Relaxed surfaces of Sr4SeSb2 (Cc)

Miller indices refer to the conventional cell with roughly a = 9.8 Å, b = 13.8 Å, c = 8.5 Å, beta = 125.3°. A slab's termination, or an adsorbate's site, needn't be the most stable one. Unless it was free, the lattice is the bulk crystal's, which may come from another functional.

A (021) slab (12 Sb, 6 Se and 24 Sr atoms), relaxed in r2SCAN+rVV10 with the first 19 atoms held:
42
Lattice="9.7637 0 0 0.026 9.8048 0 0 0 30.0453" pbc="T T F"
Sb 7.294 4.989 11.987
Sr 7.996 1.851 12.541
Sr 6.611 8.135 12.602
Sb 4.84 1.313 13.209
Se 9.732 8.545 13.192
Sr 3.046 8.121 13.934
Sr 1.752 1.961 13.999
Se 2.396 5.016 14.56
Sr 5.474 4.275 14.986
Sr 9.039 5.607 14.967
Sb 8.499 2.486 15.714
Sb 6.071 7.401 15.726
Sr 9.088 9.117 16.244
Sr 5.543 0.771 16.349
Sb 2.386 0.105 16.889
Sr 3.115 6.772 17.443
Sr 1.703 3.251 17.505
Se 4.824 3.661 18.094
Sb 9.722 6.234 18.111
Sb 9.4 6.26 8.233
Sr 2.446 4.884 8.262
Se 5.156 3.675 8.62
Sr 8.134 3.258 9.031
Sr 6.403 6.726 9.108
Sr 0.453 9.069 9.942
Se 7.272 0.077 9.985
Sr 4.332 0.847 10.002
Sb 1.318 2.493 10.611
Sb 3.46 7.408 10.603
Sr 0.573 5.692 11.409
Sr 4.214 4.258 11.518
Sr 7.814 3.373 18.734
Sr 6.675 7.084 19.277
Se 7.399 0.312 19.602
Sr 0.775 9.205 19.664
Sr 4.23 0.681 19.831
Sb 3.441 7.474 20.7
Sb 1.57 2.403 20.865
Sr 4.277 4.429 21.075
Sr 0.635 5.518 21.188
Sb 7.329 4.742 21.76
Sr 8.432 1.86 22.156

A (010) slab (8 Sb, 4 Se and 16 Sr atoms), relaxed in r2SCAN+rVV10:
28
Lattice="8.4538 0 0 -2.8454 7.9923 0 0 0 29.1701" pbc="T T F"
Sr 3.342 6.177 7.96
Se 7.589 0.689 8.744
Sr 1.668 2.575 8.885
Sb 4.81 3.787 9.232
Sb 0.688 5.566 9.928
Sr 4.685 0.625 10.336
Sr -2.357 6.852 10.735
Sr 7.358 2.918 11.156
Sb 2.035 1.499 12.011
Sr 3.22 4.589 12.01
Sb 3.575 7.879 12.895
Sr 0.332 6.443 13.567
Se 6.342 4.408 13.748
Sr 4.419 1.937 14.527
Sr 0.192 1.937 14.643
Se 2.115 4.408 15.422
Sr 4.559 6.443 15.603
Sb -0.652 7.879 16.275
Sb 6.262 1.499 17.159
Sr -1.007 4.589 17.16
Sr 3.132 2.918 18.014
Sr 1.87 6.852 18.435
Sr 0.458 0.625 18.834
Sb 4.914 5.566 19.242
Sb 0.583 3.787 19.938
Sr 5.895 2.575 20.285
Se 3.362 0.689 20.427
Sr -0.885 6.177 21.21

A (021) slab (12 Sb, 6 Se and 24 Sr atoms), relaxed in r2SCAN+rVV10 with the first 16 atoms held:
42
Lattice="9.7637 0 0 0.026 9.8048 0 0 0 29.5666" pbc="T T F"
Sr 0.713 5.619 12.062
Sb 7.32 4.953 12.602
Sr 8.022 1.815 13.156
Sr 6.637 8.098 13.218
Sb 4.866 1.277 13.824
Se 9.758 8.508 13.808
Sr 3.072 8.084 14.55
Sr 1.778 1.924 14.615
Se 2.422 4.979 15.176
Sr 5.5 4.238 15.602
Sr 9.065 5.57 15.583
Sb 8.525 2.449 16.329
Sb 6.097 7.364 16.341
Sr 9.114 9.081 16.86
Sr 5.568 0.735 16.964
Sb 2.412 0.069 17.505
Sb 2.552 0.043 7.816
Sr 2.975 6.771 8.326
Sr 2.105 3.112 8.37
Sb 9.716 5.781 8.804
Se 4.973 4.184 8.937
Sr 7.893 3.116 9.643
Sr 6.717 6.777 9.711
Sr 0.591 9.122 10.41
Se 7.325 0.025 10.545
Sr 4.28 0.58 10.579
Sb 1.237 2.412 11.445
Sb 3.636 7.354 11.473
Sr 4.233 4.184 11.934
Sr 3.103 6.715 18.043
Sr 1.795 3.205 18.135
Se 4.954 3.672 18.737
Sb 9.647 6.142 18.853
Sr 7.986 3.069 19.434
Sr 6.595 6.992 19.528
Se 7.283 0.122 19.757
Sr 4.218 0.536 20.418
Sr 0.631 9.265 20.381
Sb 3.486 7.317 21.331
Sb 1.595 2.442 21.398
Sr 4.323 4.28 21.614
Sr 0.762 5.471 21.817

A (111) slab (12 Sb, 6 Se and 24 Sr atoms), relaxed in r2SCAN+rVV10 with the first 17 atoms held:
42
Lattice="8.49 0 0 -0.0536 13.8553 0 0 0 27.0405" pbc="T T F"
Sr 1.847 12.928 11.361
Sr 3.208 3.521 11.69
Sr 7.526 10.388 11.725
Sb 4.955 12.122 12.785
Se 0.836 1.725 12.874
Se 6.31 7.888 13.314
Sr 7.602 4.335 13.399
Sb 2.141 6.107 13.351
Sr 3.214 9.414 13.361
Sb 4.994 2.602 14.279
Sb 0.725 11.296 14.354
Sr 7.373 0.067 14.782
Sr 3.052 13.839 14.804
Sr 0.284 7.948 15.31
Sr 4.723 6.007 15.351
Sr 1.912 3.468 15.714
Sr 6.03 10.456 15.679
Sr 4.728 3.127 8.046
Sr 0.247 10.429 7.986
Sb 2.371 5.029 8.677
Sr 0.642 2.354 9.193
Se 6.535 8.919 9.171
Sb 7.729 13.164 9.174
Sr 4.823 11.555 9.392
Se 3.521 0.895 9.632
Sr 0.288 6.814 10.346
Sb 2.226 9.676 10.284
Sb 6.549 4.239 10.362
Sr 4.484 7.004 10.359
Sr 6.102 1.048 11.34
Sb 7.837 5.292 16.841
Se 3.743 8.54 16.843
Sr 6.188 2.617 17.339
Sr 2.138 11.047 17.306
Se 0.519 0.791 17.389
Sb 4.72 13.208 17.587
Sb 3.766 4.432 18.59
Sr 1.648 6.828 18.559
Sb 8.083 9.478 18.559
Sr 5.871 7.074 18.694
Sr 7.372 12.55 19.018
Sr 2.83 1.45 19.097

A (20-1) slab (12 Sb, 6 Se and 24 Sr atoms), relaxed in r2SCAN+rVV10 with the first 17 atoms held:
42
Lattice="9.8048 0 0 -0.0367 9.8047 0 0 0 30.0021" pbc="T T F"
Sb 4.91 2.48 12.008
Sr 4.137 9.16 12.538
Sr 5.427 5.654 12.582
Se 2.371 6.214 13.219
Sb 7.281 8.543 13.228
Sr 9.069 5.586 13.859
Sr 0.613 9.095 13.94
Sb 0.013 2.462 14.449
Sr 6.696 1.714 14.979
Sr 3.185 2.991 15.023
Sb 6.067 4.856 15.669
Se 3.719 9.741 15.66
Sr 3.104 6.632 16.3
Sr 6.607 7.994 16.381
Sb -0.024 7.37 16.89
Sr 9.045 4.245 17.42
Sr 0.53 0.739 17.464
Sr 0.216 1.703 7.958
Sb 2.666 3.631 8.261
Se 7.154 1.402 8.565
Sr 4.201 0.701 9.004
Sr 5.764 4.24 9.034
Sb 4.906 7.358 9.739
Sr 1.885 6.475 9.917
Sr 7.937 8.032 10.109
Sb 1.054 9.694 10.586
Se 8.73 4.944 10.822
Sr 1.784 3.088 11.398
Sr 8.019 1.836 11.462
Se 7.341 1.307 18.063
Sb 2.404 3.614 18.122
Sr 4.346 0.806 18.614
Sr 5.444 4.373 19.048
Sb 4.761 7.507 19.482
Sr 1.608 6.593 19.676
Sr 7.983 7.729 19.917
Se 8.885 4.795 20.519
Sb 0.672 9.63 20.947
Sr 7.883 1.926 21.007
Sr 1.788 2.903 21.163
Sb 4.848 2.259 21.707
Sr 3.689 9.167 22.131

A (22-1) slab (12 Sb, 6 Se and 24 Sr atoms), relaxed in r2SCAN+rVV10 with the first 16 atoms held:
42
Lattice="8.49 0 0 0.0299 13.8401 0 0 0 27.2277" pbc="T T F"
Sr 3.208 9.421 11.54
Sr 7.602 11.307 11.694
Sr 1.675 3.452 12.085
Sr 5.898 3.43 12.169
Sb 7.801 0.821 12.64
Se 3.488 6.086 12.573
Sr 5.952 7.841 13.523
Sb 4.994 11.198 13.635
Sr 1.912 12.874 13.607
Se 0.836 9.543 13.687
Sb 3.571 1.764 14.142
Sb 7.809 5.224 14.132
Sr 1.901 6.903 15.222
Sr 6.089 13.8 15.271
Sr 0.386 2.488 15.534
Sr 4.78 4.375 15.688
Sr 1.791 4.625 7.923
Sr 4.482 10.465 8.34
Sb 2.435 7.77 8.429
Sr 0.182 10.147 8.367
Se 6.621 12.549 8.785
Sr 0.172 0.822 9.519
Sb 7.77 4.082 9.598
Sr 4.931 5.934 9.613
Se 3.589 2.954 9.745
Sb 2.161 12.091 10.073
Sb 6.415 8.671 10.273
Sr 4.68 0.124 10.884
Sr 0.438 6.821 11.072
Sr 7.541 10.474 16.004
Sr 3.206 10.5 16.565
Se 0.964 13.084 16.564
Sb 5.015 7.591 16.89
Se 6.372 2.499 17.399
Sr 3.504 1.041 17.515
Sr 7.688 5.598 17.587
Sb 1.971 3.825 18.067
Sb 0.738 8.583 18.148
Sb 5.45 12.225 18.317
Sr 7.853 0.399 18.804
Sr 2.935 6.58 19.124
Sr 6.365 9.358 19.3

A (130) slab (12 Sb, 6 Se and 24 Sr atoms), relaxed in r2SCAN+rVV10 with the first 17 atoms held:
42
Lattice="8.4837 0 0 0.0112 13.8187 0 0 0 27.1228" pbc="T T F"
Sr 3.256 3.533 11.416
Sr 7.438 10.504 11.415
Sr 6.02 6.065 11.703
Sr 1.794 7.999 11.796
Sr 4.512 0.017 12.18
Sr 0.271 0.163 12.432
Sb 6.32 2.664 12.808
Sb 2.152 11.345 12.789
Sr 0.377 4.496 13.692
Se 3.495 6.089 13.723
Sb 7.738 7.861 13.824
Sr 4.674 9.501 13.758
Sb 6.394 12.221 14.295
Se 2.077 1.875 14.398
Sr 4.603 3.619 15.418
Sr 0.432 10.467 15.42
Sr 3.196 12.999 15.706
Sr 4.35 1.468 7.944
Sr 8.465 12.555 7.97
Sb 5.136 4.506 8.536
Sr 2.971 6.908 8.456
Sr 7.198 7.15 8.452
Sb 0.868 9.553 8.526
Se 6.022 13.144 9.511
Sb 1.878 0.71 9.637
Sr 7.622 2.753 9.763
Sr 3.351 11.244 9.754
Sb 0.757 5.393 10.269
Se 4.959 8.627 10.269
Sr 7.369 1.13 15.856
Sr 1.555 6.997 16.655
Sb 7.843 4.326 16.819
Sb 3.62 9.729 16.793
Sr 5.93 7.197 16.912
Se 0.633 13.085 17.512
Sr 6.219 11.608 17.703
Sr 1.943 2.432 17.867
Sb 4.812 0.762 17.986
Se 8.025 9.129 18.141
Sb 3.616 5.198 18.271
Sr 1.778 10.823 19.023
Sr 5.962 3.437 19.229

A (10-1) slab (12 Sb, 6 Se and 24 Sr atoms), relaxed in r2SCAN+rVV10 with the first 16 atoms held:
42
Lattice="8.4538 0 0 0 13.892 0 0 0 27.3884" pbc="T T F"
Sr 7.372 2.482 11.696
Sr 3.145 4.464 11.696
Sr 0.348 7.092 12.11
Sr 4.575 13.746 12.11
Sb 2.11 1.728 13.151
Sb 6.337 5.218 13.151
Se 7.733 9.652 13.647
Se 3.506 11.186 13.647
Sr 4.575 7.907 13.774
Sr 0.349 12.931 13.774
Sb 6.265 0.871 14.696
Sb 2.038 6.075 14.696
Sr 0.185 3.412 15.162
Sr 4.412 3.534 15.162
Sr 1.722 9.428 15.692
Sr 5.949 11.41 15.692
Sr 4.773 9.456 7.976
Sr 1.459 6.551 8.311
Sr 6.01 0.336 8.361
Sb 3.7 12.261 9.012
Sb 7.653 8.551 9.068
Se 4.831 2.72 9.705
Se 0.579 4.126 9.669
Sr 1.975 1.18 9.813
Sr 6.148 5.638 9.821
Sb 3.505 7.692 10.428
Sb 7.826 13.154 10.63
Sr 1.564 10.56 10.73
Sr 5.945 10.459 11.26
Sr 7.413 6.851 16.203
Sr 3.154 0.28 16.766
Sb 4.897 8.694 17.034
Sb 0.667 12.092 17.106
Se 6.279 4.217 17.508
Se 1.866 2.985 17.738
Sr 7.323 0.85 17.802
Sr 3.375 5.976 17.754
Sb 0.858 7.743 18.906
Sb 5.107 12.778 18.948
Sr 7.147 10.232 19.012
Sr 2.926 10.47 19.021
Sr 0.019 4.715 19.373
